Relaxed point defects in BaGe4O9 (P321)

Each is one defect in a periodic cell, named by the atoms that it adds and removes. Nearby atoms may have rearranged, and its site needn't be the most stable one. Unless it was free, the lattice is the bulk crystal's, which may come from another functional.

Ge in place of one O atom (Ba6Ge25O53, charge +2), loosely relaxed in r2SCAN:
84
Lattice="0 0 -9.5098 5.8247 -10.0887 0 -5.8247 -10.0887 0" pbc="T T T"
Ge 5.731 -10.047 -9.484
Ba -1.915 -3.38 -9.452
Ba -1.859 -10.101 -9.427
Ge 0.126 -13.469 -9.024
O 0.008 -8.272 -8.941
O 1.338 -5.997 -8.928
O -1.344 -5.939 -8.879
O -4.419 -10.586 -8.473
O -0.136 -18.586 -8.449
O 4.647 -11.028 -8.259
O 0.728 -3.277 -8.189
O 2.679 -8.996 -8.058
O -0.034 -15.064 -7.999
O -3.24 -7.985 -7.962
O 1.506 -12.782 -7.932
O -1.122 -12.628 -7.937
Ge 1.219 -4.901 -7.568
Ge 1.018 -8.535 -7.529
Ge -2.083 -6.701 -7.501
Ge -4.689 -11.874 -7.324
O -2.885 -14.925 -7.098
O 0.193 -10.068 -7.093
Ge 3.663 -10.13 -7.106
Ge -4.788 -8.334 -7.134
O -2.964 -5.26 -6.936
Ge 1.1 -15.347 -6.701
Ge 0.985 -11.628 -6.697
Ge -1.854 -13.508 -6.536
O -3.106 -12.051 -6.459
O -1.125 -7.575 -6.318
O 1.495 -7.342 -6.31
O 0.005 -5.092 -6.292
O 0.566 -16.973 -6.175
O 2.651 -11.217 -6.122
O -4.411 -9.539 -5.886
O 4.632 -9.279 -5.902
O 0.123 -1.766 -5.793
O 1.152 -14.186 -5.389
O 0.018 -11.847 -5.231
Ge 0.11 -6.639 -5.221
Ba -1.825 -9.92 -4.871
Ge -5.796 -10.134 -4.791
Ba 3.891 -6.84 -4.794
Ba 3.689 -13.515 -4.682
Ge -4.198 -12.882 -4.696
Ge -0.201 -13.466 -4.344
O 0.084 -8.201 -4.2
O -1.228 -5.901 -4.16
O 1.422 -5.858 -4.124
O -4.282 -11.067 -3.767
O -0.103 -18.753 -3.657
O 4.671 -11.046 -3.67
O -1.625 -12.726 -3.368
O -3.234 -7.941 -3.389
O -0.3 -15.079 -3.342
O 2.761 -8.949 -3.293
O 1.125 -12.996 -3.073
O 0.67 -3.207 -2.981
Ge 1.073 -8.571 -2.814
Ge -2.113 -6.639 -2.825
O 2.696 -15.268 -2.635
Ge 1.059 -5.001 -2.631
O 0.25 -10.111 -2.433
Ge 3.805 -10.119 -2.424
Ge -4.719 -8.234 -2.444
Ge 0.993 -15.138 -2.071
Ge -4.668 -11.662 -2.087
O 2.71 -4.902 -2.017
Ge -2.148 -13.508 -1.859
Ge 1.048 -11.63 -1.945
O 2.778 -11.359 -1.629
O 1.33 -7.305 -1.617
O 0.619 -16.87 -1.548
O -1.371 -7.578 -1.523
O -0.272 -5.187 -1.513
O -4.469 -9.655 -1.363
O -3.179 -12.17 -1.242
O 4.518 -9.191 -1.097
O -0.227 -1.516 -1.021
O -1.09 -14.267 -0.7
O 1.434 -14.236 -0.605
O 0.059 -11.893 -0.538
Ge -0.061 -6.731 -0.448
Ba -1.931 -16.772 -0.008

Ge in place of one O atom (Ba6Ge25O53, charge +4), loosely relaxed in r2SCAN:
84
Lattice="0 0 -9.5098 5.8247 -10.0887 0 -5.8247 -10.0887 0" pbc="T T T"
Ba -1.914 -10.056 -9.464
O 0.087 -8.295 -9.067
O 1.302 -5.949 -9.058
Ge 0.045 -13.313 -9.014
O -1.364 -5.96 -8.953
O -0.164 -18.645 -8.453
O -4.484 -10.665 -8.427
O 0.582 -3.319 -8.314
O 4.613 -11.162 -8.153
O 2.666 -9.062 -8.052
O -3.287 -8.003 -8.029
O 1.386 -12.689 -7.904
O -1.308 -12.477 -7.816
O -0.232 -14.833 -7.696
Ge 1.099 -4.926 -7.66
Ge 0.991 -8.527 -7.58
Ge -2.155 -6.692 -7.581
Ge 0.378 -1.764 -7.559
O 2.836 -4.912 -7.263
O 2.753 -15.318 -7.118
Ge -4.797 -8.371 -7.144
Ge 3.6 -10.145 -7.032
O 0.159 -10.011 -7.016
Ge -1.665 -13.928 -6.892
Ge 1.085 -15.341 -6.554
Ge 0.928 -11.577 -6.611
O 1.443 -7.234 -6.463
O -1.174 -7.529 -6.392
O -0.067 -5.016 -6.347
O 0.513 -16.991 -6.238
O 2.602 -11.215 -6.031
O -4.383 -9.538 -5.868
O 4.668 -9.304 -5.922
O 0.15 -1.807 -5.78
O -0.105 -11.974 -5.257
Ge 0.073 -6.586 -5.313
O -1.424 -14.317 -5.215
O 1.249 -14.283 -5.188
Ge -4.088 -12.723 -4.823
Ge -5.768 -10.078 -4.755
Ba -1.762 -9.89 -4.838
Ba 3.886 -6.81 -4.736
Ba 3.695 -13.483 -4.621
O 0.129 -8.157 -4.305
O 1.416 -5.776 -4.284
Ge -0.116 -13.489 -4.159
O -1.273 -5.884 -4.228
O -4.291 -11.016 -3.775
O 4.698 -11.024 -3.657
O -0.084 -18.706 -3.643
O -3.23 -7.859 -3.428
O 2.766 -8.947 -3.316
O -1.453 -12.619 -3.156
O 0.873 -3.24 -3.217
O 1.288 -12.833 -3.098
O -0.228 -15.011 -3.037
Ge 1.08 -8.52 -2.894
Ge -2.07 -6.6 -2.842
Ge 1.147 -5.098 -2.692
Ge -4.668 -8.221 -2.459
O 2.787 -15.242 -2.404
Ge 3.795 -10.108 -2.426
O 0.227 -10.014 -2.441
Ge -4.676 -11.756 -2.142
O 2.819 -4.936 -2.135
Ge 1.035 -11.526 -1.957
Ge 1.074 -15.26 -1.881
Ge -2.126 -13.511 -1.794
O 1.337 -7.158 -1.785
O -1.317 -7.599 -1.6
O -0.261 -5.144 -1.635
O 2.746 -11.24 -1.526
O 0.703 -16.964 -1.404
O -4.394 -9.642 -1.381
O -3.253 -12.226 -1.215
O 4.558 -9.17 -1.131
O -0.228 -1.497 -1.056
O 0.004 -11.833 -0.572
Ge -0.07 -6.715 -0.525
O 1.302 -14.3 -0.423
O -1.306 -14.183 -0.399
Ge 0.041 -20.043 -0.118
Ba 3.81 -13.55 -0.114
Ba 3.825 -6.735 -0.058

Ge in place of one O atom (Ba6Ge25O53, charge +6), loosely relaxed in r2SCAN:
84
Lattice="0 0 -9.5098 5.8247 -10.0887 0 -5.8247 -10.0887 0" pbc="T T T"
O 1.099 -15.177 -9.498
Ba -1.822 -10.185 -9.436
Ge 0.096 -13.628 -9.044
O 1.23 -5.974 -8.9
O -1.439 -5.783 -8.872
O -0.235 -8.191 -8.809
O -0.017 -18.202 -8.624
O 4.638 -10.829 -8.523
O -4.396 -10.532 -8.432
O -1.473 -13.137 -8.344
O 2.57 -8.918 -8.169
O -3.502 -7.48 -8.058
O 0.585 -3.237 -7.996
Ge 0.898 -8.63 -7.548
Ge 0.989 -4.927 -7.53
O 1.04 -13.362 -7.415
O 0.202 -10.299 -7.253
Ge 3.693 -9.991 -7.313
Ge -1.966 -6.421 -7.333
Ge -4.671 -11.815 -7.235
Ge 0.737 -18.124 -6.95
O 2.872 -15.152 -6.796
Ge -2.153 -13.568 -6.772
O 2.628 -4.903 -6.813
O 0.274 -16.461 -6.475
Ge 1.086 -11.673 -6.549
O 2.825 -11.314 -6.471
O -3.064 -12.081 -6.439
O -0.316 -5.388 -6.414
Ge 1.186 -14.925 -6.329
O 4.781 -8.998 -6.257
O -1.443 -7.671 -6.205
O 1.27 -7.593 -6.183
O 0.062 -1.409 -5.898
O -0.846 -14.212 -5.77
O -4.366 -9.179 -5.844
Ge -0.092 -6.843 -5.122
O 0.278 -11.797 -5.004
Ge 0.023 -20.058 -4.886
O 1.569 -14.086 -4.855
Ba -1.938 -10.057 -4.798
Ba 3.732 -6.66 -4.828
Ba -1.667 -3.322 -4.839
Ge -0.034 -13.455 -4.206
O 1.259 -5.959 -4.181
O -1.306 -5.871 -4.07
O -0.143 -8.335 -4.013
O 4.586 -10.862 -3.887
O -0.261 -18.552 -3.783
O -1.618 -12.784 -3.577
O -3.298 -7.797 -3.505
O -0.292 -15.142 -3.376
O -4.414 -10.372 -3.414
O 0.769 -3.212 -3.345
O 2.667 -8.839 -3.188
Ge -2.255 -6.535 -2.76
Ge 0.99 -4.936 -2.781
Ge 0.956 -8.641 -2.702
Ge -4.703 -8.454 -2.683
O 0.969 -13.124 -2.582
Ge 3.857 -9.997 -2.543
Ge -4.591 -11.872 -2.406
O 2.628 -15.185 -2.22
O 2.69 -4.948 -2.168
Ge -2.139 -13.58 -2.103
O 0.258 -10.193 -2.07
Ge 0.842 -15.059 -1.997
Ge 1.243 -11.611 -1.72
O 2.97 -11.329 -1.733
O 0.615 -16.934 -1.647
O -3.099 -12.206 -1.456
O 1.149 -7.385 -1.503
O -0.237 -5.111 -1.538
O -1.622 -7.468 -1.388
O 4.756 -9.148 -1.261
O 0.032 -1.451 -1.178
O -0.839 -14.245 -1.037
O -4.264 -8.982 -0.956
Ge -0.206 -6.67 -0.425
Ba 3.495 -6.831 -0.347
O 0.838 -12.098 -0.07
Ge -5.76 -10.065 -0.101
Ba -1.798 -3.304 -0.125
Ge 1.337 -17.325 -0.045

Ge in place of one O atom (Ba6Ge25O53, charge -2), loosely relaxed in r2SCAN:
84
Lattice="0 0 -9.5098 5.8247 -10.0887 0 -5.8247 -10.0887 0" pbc="T T T"
Ge -0.024 -20.131 -9.505
Ba 3.847 -6.714 -9.473
Ba -1.972 -10.023 -9.445
Ge 0.032 -13.432 -9.076
O -1.456 -6.017 -9.032
O 0.006 -8.248 -8.871
O 1.285 -5.903 -8.806
O 4.481 -10.932 -8.516
O -0.134 -18.611 -8.379
O -4.455 -10.714 -8.43
O 0.131 -15.041 -8.158
O 0.353 -3.292 -8.186
O -1.271 -12.687 -7.987
O 1.418 -12.68 -8.036
O 2.735 -8.998 -7.995
O -3.227 -7.873 -8.031
Ge 1.076 -8.599 -7.524
Ge -2.008 -6.587 -7.459
Ge 1.204 -4.772 -7.365
O -2.648 -15.388 -7.347
Ge 0.963 -1.865 -7.197
O 2.799 -15.272 -7.082
Ge 3.843 -10.15 -7.06
O 0.176 -10.096 -7.121
Ge -4.728 -8.201 -7.144
Ge -2.003 -13.786 -6.77
Ge 1.031 -11.609 -6.701
Ge 1.03 -15.173 -6.629
O -0.352 -5.451 -6.537
O 0.601 -16.859 -6.179
O 2.678 -11.198 -6.155
O -1.386 -7.72 -6.215
O 1.369 -7.505 -6.184
O -0.448 -1.253 -6.116
O -4.425 -9.394 -5.862
O 4.511 -9.033 -5.841
O -0.748 -14.534 -5.66
Ge -3.825 -13.198 -5.463
O 1.581 -14.014 -5.371
O -0.068 -11.942 -5.371
Ge -0.079 -6.783 -5.238
Ba -1.821 -3.318 -4.859
Ge -0.051 -20.06 -4.796
Ba -1.951 -10.083 -4.756
Ba 3.824 -6.718 -4.814
Ge 0.14 -13.473 -4.329
O -1.345 -5.916 -4.156
O 1.255 -5.927 -4.212
O -0.096 -8.24 -4.082
O 4.551 -10.91 -3.662
O -4.472 -10.715 -3.717
O -0.154 -18.558 -3.638
O -1.29 -12.732 -3.353
O 0.064 -15.036 -3.292
O 2.63 -8.925 -3.277
O 1.436 -12.672 -3.239
O -3.267 -7.919 -3.246
O 0.365 -3.247 -3.115
Ge 1.018 -4.895 -2.81
Ge 0.962 -8.53 -2.709
Ge -2.043 -6.7 -2.747
Ge 1.027 -18.316 -2.351
Ge -4.815 -11.822 -2.382
O 0.172 -10.086 -2.353
Ge 3.722 -10.028 -2.374
O 2.751 -4.84 -2.4
O -2.933 -5.245 -2.24
Ge -2.11 -13.483 -1.994
Ge 1.142 -15.242 -1.923
Ge 1.032 -11.594 -1.913
O -1.148 -7.672 -1.576
O -3.252 -12.172 -1.545
O 1.442 -7.365 -1.475
O -0.148 -5.228 -1.547
O 0.603 -16.859 -1.386
O 2.687 -11.144 -1.41
O 4.607 -9.099 -1.158
O -4.412 -9.456 -1.146
O -0.193 -1.452 -1.142
O -1.243 -14.275 -0.694
O 1.377 -13.966 -0.746
O -0.133 -11.893 -0.63
Ge 0.03 -6.686 -0.38
Ba -1.889 -3.375 -0.064

Ge in place of one O atom (Ba6Ge25O53, charge +3, atomic moments summing to 0.8 μB), loosely relaxed in r2SCAN:
84
Lattice="0 0 -9.5098 5.8247 -10.0887 0 -5.8247 -10.0887 0" pbc="T T T"
Ba -1.913 -16.769 -9.499
Ba -1.842 -10.062 -9.458
Ge 5.797 -10.059 -9.472
Ba -1.944 -3.404 -9.458
Ge 0.067 -13.429 -9.017
O 0.088 -8.279 -9.016
O 1.342 -5.979 -8.986
O -1.342 -5.942 -8.893
O -4.351 -10.626 -8.456
O -0.113 -18.616 -8.431
O 0.683 -3.301 -8.222
O 4.801 -11.085 -8.128
O 2.714 -9.078 -8.086
O -3.224 -7.996 -7.953
O -0.116 -15.002 -7.937
O 1.446 -12.769 -7.92
O -1.232 -12.603 -7.936
Ge 1.059 -8.551 -7.577
Ge 1.208 -4.916 -7.603
Ge -2.09 -6.683 -7.51
Ge 0.963 -1.797 -7.352
O -2.898 -14.979 -7.132
Ge 3.683 -10.167 -7.079
O 0.203 -10.05 -7.087
Ge -4.768 -8.326 -7.123
O -2.984 -5.233 -6.986
Ge 1.089 -15.322 -6.705
Ge 0.978 -11.611 -6.674
Ge -1.825 -13.613 -6.561
O 1.508 -7.33 -6.382
O -3.29 -12.246 -6.318
O -1.131 -7.555 -6.331
O -0.001 -5.082 -6.32
O 0.573 -16.961 -6.189
O 2.661 -11.255 -6.111
O -4.444 -9.561 -5.882
O 4.596 -9.277 -5.862
O 0.102 -1.813 -5.713
O 1.158 -14.194 -5.363
Ge 0.126 -6.632 -5.266
O -0.02 -11.858 -5.236
Ba -1.799 -9.873 -4.911
Ge 0 -20.163 -4.751
Ba 3.897 -6.821 -4.792
Ge -4.243 -12.715 -4.709
Ba 3.674 -13.529 -4.642
Ge -0.201 -13.475 -4.331
O 0.142 -8.205 -4.261
O -1.202 -5.907 -4.162
O 1.451 -5.812 -4.215
O -4.248 -11.035 -3.763
O -0.099 -18.712 -3.626
O 4.71 -11.034 -3.615
O -1.722 -12.801 -3.451
O -3.227 -7.928 -3.386
O -0.291 -15.083 -3.314
O 2.793 -8.939 -3.243
O 1.084 -12.966 -3.055
O 0.803 -3.221 -3.057
Ge 1.089 -8.555 -2.845
Ge -2.108 -6.616 -2.829
O 2.695 -15.253 -2.61
Ge 1.09 -5.1 -2.65
O 0.258 -10.074 -2.418
Ge 3.809 -10.129 -2.373
Ge -4.699 -8.214 -2.424
Ge -4.63 -11.647 -2.071
Ge 0.989 -15.142 -2.034
O 2.73 -4.947 -2.025
Ge -2.164 -13.535 -1.885
Ge 1.038 -11.603 -1.929
O 1.299 -7.191 -1.737
O 2.775 -11.377 -1.61
O 0.639 -16.875 -1.498
O -1.364 -7.56 -1.535
O -0.276 -5.135 -1.549
O -4.452 -9.668 -1.369
O -3.145 -12.168 -1.253
O 4.533 -9.232 -1.036
O -0.189 -1.546 -0.999
O -1.11 -14.253 -0.698
O 1.396 -14.236 -0.564
O 0.035 -11.865 -0.531
Ge -0.065 -6.703 -0.474

Ge in place of one O atom (Ba6Ge25O53, charge +5, atomic moments summing to 0.8 μB), loosely relaxed in r2SCAN:
84
Lattice="0 0 -9.5098 5.8247 -10.0887 0 -5.8247 -10.0887 0" pbc="T T T"
Ba -1.803 -10.229 -9.43
Ge 0.033 -13.458 -9.107
O 1.257 -6.015 -8.876
O -0.205 -8.239 -8.819
O -1.417 -5.85 -8.836
O 0.141 -18.334 -8.655
O 4.642 -10.864 -8.508
O -4.369 -10.62 -8.467
O -1.518 -13.041 -8.303
O 2.585 -8.947 -8.172
O 0.596 -3.268 -8.008
O -3.375 -7.674 -7.871
Ge 0.927 -8.625 -7.539
Ge 1.003 -4.949 -7.522
O 1.011 -13.276 -7.449
Ge 3.704 -10.017 -7.299
Ge -1.998 -6.469 -7.304
Ge -4.691 -11.842 -7.228
O 0.2 -10.255 -7.155
Ge 0.819 -18.142 -6.969
O 2.843 -15.151 -6.864
O 2.648 -4.91 -6.812
Ge -2.159 -13.556 -6.744
O 0.286 -16.467 -6.559
Ge 1.076 -11.656 -6.5
Ge 1.148 -14.886 -6.399
O -3.115 -12.11 -6.359
O 2.818 -11.323 -6.446
O -0.293 -5.353 -6.379
O 4.75 -9.017 -6.23
O -1.387 -7.652 -6.153
O 1.316 -7.546 -6.211
O 0.005 -1.429 -5.923
O -0.822 -14.228 -5.786
O -4.395 -9.219 -5.82
Ge -0.046 -6.816 -5.127
O 0.257 -11.801 -4.964
Ge 0 -20.085 -4.879
O 1.564 -14.075 -4.91
Ba -1.695 -3.335 -4.851
Ba -1.948 -10.047 -4.761
Ba 3.768 -6.663 -4.841
Ge -0.02 -13.477 -4.178
O 1.301 -5.969 -4.165
O -0.109 -8.309 -4.04
O -1.25 -5.858 -4.036
O 4.555 -10.885 -3.862
O -0.294 -18.557 -3.793
O -1.647 -12.843 -3.608
O -4.46 -10.417 -3.49
O -3.314 -7.78 -3.506
O -0.233 -15.148 -3.341
O 0.704 -3.239 -3.334
O 2.685 -8.852 -3.203
Ge -2.238 -6.541 -2.761
Ge 0.96 -4.954 -2.771
Ge 0.981 -8.613 -2.726
Ge -4.762 -8.363 -2.689
O 0.967 -13.093 -2.574
Ge 3.845 -10.017 -2.508
Ge -4.663 -11.862 -2.437
O 2.661 -15.181 -2.277
O 0.218 -10.157 -2.189
Ge -2.204 -13.565 -2.107
O 2.645 -4.947 -2.144
Ge 0.887 -15.052 -1.938
Ge 1.183 -11.556 -1.742
O 2.916 -11.305 -1.666
O 0.578 -16.928 -1.598
O -3.151 -12.166 -1.51
O 1.186 -7.395 -1.491
O -0.239 -5.145 -1.501
O -1.59 -7.503 -1.406
O 4.738 -9.149 -1.24
O -0.033 -1.452 -1.197
O -4.253 -9.118 -1.07
O -0.961 -14.195 -1.007
Ge -0.179 -6.708 -0.404
Ba 3.591 -6.814 -0.323
O 1.215 -14.717 -0.123
O 0.553 -11.837 -0.114
Ge -5.761 -10.075 -0.084
Ge -4.168 -7.423 -0.106
Ba -1.842 -3.366 -0.111

Ge in place of one O atom (Ba6Ge25O53, charge -1, atomic moments summing to 0.5 μB), loosely relaxed in r2SCAN:
84
Lattice="0 0 -9.5098 5.8247 -10.0887 0 -5.8247 -10.0887 0" pbc="T T T"
Ge 5.777 -10.063 -9.477
Ba -1.938 -16.81 -9.446
Ba -2.002 -10.103 -9.444
Ge 0.018 -13.439 -9.087
O -1.359 -6.014 -8.975
O 1.309 -5.999 -8.978
O 0.01 -8.33 -8.922
O 4.475 -10.97 -8.474
O -0.184 -18.625 -8.367
O -4.479 -10.701 -8.375
O 0.068 -15.055 -8.165
O 0.558 -3.282 -8.168
O -1.301 -12.66 -8.034
O 1.385 -12.683 -8.025
O 2.723 -9.032 -7.97
O -3.287 -7.982 -8.039
Ge -2.16 -6.667 -7.562
Ge 1.153 -4.889 -7.619
Ge 1.062 -8.603 -7.536
O -2.899 -15.094 -7.302
O 2.752 -15.302 -7.169
Ge 1.026 -18.345 -7.117
Ge 1.023 -1.832 -7.095
Ge 3.829 -10.174 -7.032
O 0.171 -10.069 -7.026
Ge 0.989 -15.19 -6.656
Ge -2.017 -13.584 -6.681
Ge 1.024 -11.607 -6.683
O -0.098 -5.167 -6.386
O -1.297 -7.569 -6.31
O 1.397 -7.38 -6.312
O 0.58 -16.877 -6.192
O 2.672 -11.226 -6.126
O -0.444 -1.284 -6.069
O -4.437 -9.407 -5.824
O 4.522 -9.05 -5.829
O -0.803 -14.547 -5.693
O 1.558 -14.076 -5.383
O -0.084 -11.987 -5.373
Ge 0 -6.676 -5.278
Ge -3.62 -12.797 -5.197
Ge -0.061 -20.067 -4.751
Ba -1.886 -9.973 -4.754
Ba 3.863 -6.719 -4.755
Ba -1.866 -3.307 -4.766
Ge 0.126 -13.522 -4.334
O -0.017 -8.192 -4.18
O -1.314 -5.904 -4.193
O 1.328 -5.893 -4.211
O -0.17 -18.562 -3.602
O 4.576 -10.943 -3.624
O -4.473 -10.666 -3.642
O 0.042 -15.084 -3.3
O -1.299 -12.779 -3.35
O 2.693 -8.963 -3.33
O -3.276 -7.881 -3.295
O 1.43 -12.738 -3.246
O 0.388 -3.243 -3.079
Ge 1.019 -8.589 -2.824
Ge -2.04 -6.664 -2.779
Ge 1.018 -4.902 -2.797
O 0.185 -10.129 -2.496
Ge 1.06 -18.329 -2.354
Ge -4.81 -11.81 -2.33
Ge 3.733 -10.056 -2.35
O -2.938 -5.207 -2.297
O 2.725 -4.858 -2.307
Ge -2.118 -13.495 -1.97
Ge 1.023 -11.62 -1.955
Ge 1.141 -15.247 -1.934
O -1.267 -7.707 -1.575
O -0.215 -5.322 -1.618
O -3.242 -12.173 -1.508
O 1.406 -7.448 -1.55
O 0.645 -16.873 -1.375
O 2.67 -11.173 -1.426
O -4.434 -9.474 -1.13
O 4.568 -9.123 -1.111
O -0.202 -1.479 -1.095
O -1.229 -14.298 -0.697
O 1.385 -13.997 -0.725
O -0.134 -11.904 -0.667
Ge -0.011 -6.809 -0.475
Ba -1.908 -3.376 -0.003

Ge in place of one Ba atom (Ba5Ge25O54, charge +2, atomic moments summing to 1.6 μB), loosely relaxed in r2SCAN:
84
Lattice="0 0 -9.5098 5.8247 -10.0887 0 -5.8247 -10.0887 0" pbc="T T T"
Ba -1.931 -16.766 -9.461
Ba 3.823 -13.5 -9.457
Ge 5.636 -10.098 -9.466
O -1.343 -6.013 -9.065
Ge -0.037 -13.345 -8.999
O 1.337 -5.944 -9.017
O 0.009 -8.278 -8.937
O -4.352 -10.794 -8.458
O -0.169 -18.704 -8.378
O 4.593 -11.05 -8.297
O -3.309 -7.989 -8.148
O 0.695 -3.256 -8.102
O 1.386 -12.617 -8.017
O 2.724 -9.009 -8.009
O -0.16 -14.857 -7.858
O -1.31 -12.483 -7.915
Ge -2.139 -6.732 -7.687
Ge 1.152 -4.931 -7.597
Ge 1.054 -8.558 -7.532
O 2.788 -15.327 -7.254
O -2.94 -14.977 -7.19
Ge -4.755 -8.279 -7.157
Ge -4.708 -11.972 -7.052
Ge 3.736 -10.125 -7.042
O 0.266 -9.98 -6.852
Ge 1.096 -15.266 -6.695
Ge -2.03 -13.523 -6.679
Ge 1.021 -11.571 -6.646
O -1.234 -7.543 -6.406
O 1.436 -7.236 -6.427
O -0.099 -5.092 -6.361
O 0.559 -16.917 -6.259
O -3.249 -12.308 -6.116
O 2.722 -11.278 -6.126
O -4.365 -9.49 -5.939
O -0.116 -1.512 -5.855
O 4.597 -9.201 -5.808
O -1.314 -14.3 -5.272
O 1.369 -14.269 -5.286
O -0.049 -12.026 -5.339
Ge 0.043 -6.638 -5.308
Ba 3.862 -13.456 -4.762
Ba -1.828 -10.07 -4.8
Ge -5.734 -10.036 -4.778
Ba -1.919 -16.831 -4.743
O 0.063 -8.18 -4.282
O -1.321 -5.911 -4.259
Ge 0.011 -13.519 -4.226
O 1.385 -5.887 -4.228
O -0.086 -18.638 -3.611
O -4.338 -10.645 -3.633
O 4.783 -11.029 -3.481
O 2.726 -8.992 -3.368
O -3.207 -7.921 -3.318
O 0.531 -3.228 -3.336
O 1.393 -12.832 -3.163
O -1.3 -12.585 -3.179
O -0.111 -15.049 -3.126
Ge 1.02 -8.583 -2.873
Ge 1.089 -4.857 -2.851
Ge -2.024 -6.651 -2.826
O 0.219 -10.138 -2.622
Ge 0.757 -1.693 -2.509
Ge 3.709 -10.091 -2.382
Ge -4.672 -8.264 -2.392
O -3.07 -14.824 -2.279
O -2.953 -5.214 -2.306
Ge 0.979 -11.594 -1.973
Ge 1.131 -15.274 -1.897
Ge -2.108 -13.392 -1.865
O -1.111 -7.67 -1.713
O -0.144 -5.24 -1.664
O 1.477 -7.492 -1.543
O 0.704 -16.956 -1.377
O -3.368 -12.059 -1.421
O 2.661 -11.2 -1.449
O -4.372 -9.538 -1.068
O 4.581 -9.171 -1.135
O -0.176 -1.546 -1.02
O -0.148 -11.886 -0.654
O -1.4 -14.162 -0.472
O 1.281 -14.179 -0.536
Ge 0.036 -6.765 -0.546
Ge -3.084 -10.629 -0.264

Ge in place of one Ba atom (Ba5Ge25O54, charge +3, atomic moments summing to 2.5 μB), loosely relaxed in r2SCAN:
84
Lattice="0 0 -9.5098 5.8247 -10.0887 0 -5.8247 -10.0887 0" pbc="T T T"
Ba 3.847 -13.491 -9.478
Ge 5.626 -10.096 -9.467
Ba -1.919 -16.805 -9.422
O 0.207 -8.327 -9.092
Ge -0.039 -13.44 -8.968
O -1.322 -6.004 -9.046
O 1.352 -5.965 -8.965
O -4.379 -10.784 -8.468
O -0.175 -18.694 -8.381
O 4.586 -11.044 -8.295
O 1.367 -12.58 -8.082
O -3.301 -7.961 -8.144
O 0.683 -3.251 -8.092
O 2.708 -9.012 -8.006
O -1.255 -12.524 -7.874
O -0.127 -14.928 -7.837
Ge -2.11 -6.734 -7.672
Ge 1.169 -4.909 -7.576
Ge 1.046 -8.537 -7.501
Ge -4.75 -8.284 -7.175
O -2.98 -5.25 -7.178
O -2.927 -14.961 -7.138
Ge -4.736 -11.948 -7.06
Ge 3.715 -10.126 -7.043
O 0.214 -9.987 -6.937
Ge 1.134 -15.318 -6.679
Ge 0.989 -11.563 -6.672
Ge -2.058 -13.485 -6.634
O -1.075 -7.604 -6.538
O 1.498 -7.262 -6.373
O -0.055 -5.101 -6.325
O 0.596 -16.949 -6.212
O -3.266 -12.25 -6.132
O 2.687 -11.281 -6.146
O -4.368 -9.502 -5.965
O -0.142 -1.5 -5.854
O 4.571 -9.195 -5.808
O 1.351 -14.238 -5.331
O -0.024 -11.985 -5.303
Ge 0.062 -6.664 -5.302
O -1.403 -14.178 -5.148
Ba -1.863 -10.067 -4.82
Ge -5.74 -10.011 -4.812
Ba -1.953 -3.4 -4.834
Ba -1.921 -16.807 -4.724
O 0.044 -8.217 -4.29
O -1.362 -5.967 -4.325
Ge 0.058 -13.507 -4.222
O 1.358 -5.966 -4.137
O -0.12 -18.642 -3.623
O -4.38 -10.641 -3.638
O 4.748 -11.041 -3.461
O 2.697 -8.976 -3.358
O 0.496 -3.221 -3.411
O -3.208 -7.972 -3.319
O 1.448 -12.832 -3.171
O -0.077 -15.038 -3.147
O -1.186 -12.543 -3.026
Ge 0.986 -8.573 -2.86
Ge -2.048 -6.675 -2.873
Ge 1.09 -4.807 -2.864
O 0.198 -10.132 -2.591
Ge 0.586 -1.669 -2.584
O -3.046 -14.788 -2.354
Ge 3.682 -10.066 -2.369
Ge -4.696 -8.276 -2.414
O -2.951 -5.226 -2.349
Ge 1.003 -11.585 -2.012
Ge 1.145 -15.296 -1.909
Ge -2.143 -13.387 -1.797
O -1.069 -7.595 -1.74
O -0.077 -5.133 -1.603
O 1.485 -7.54 -1.467
O 0.698 -16.968 -1.398
O -3.383 -12.074 -1.408
O 2.642 -11.17 -1.415
O -4.412 -9.529 -1.081
O 4.574 -9.164 -1.135
O -0.194 -1.56 -1.011
O -0.166 -11.958 -0.699
Ge 0.037 -6.672 -0.564
O 1.28 -14.217 -0.53
O -1.422 -14.198 -0.436
Ge -3.126 -10.627 -0.301
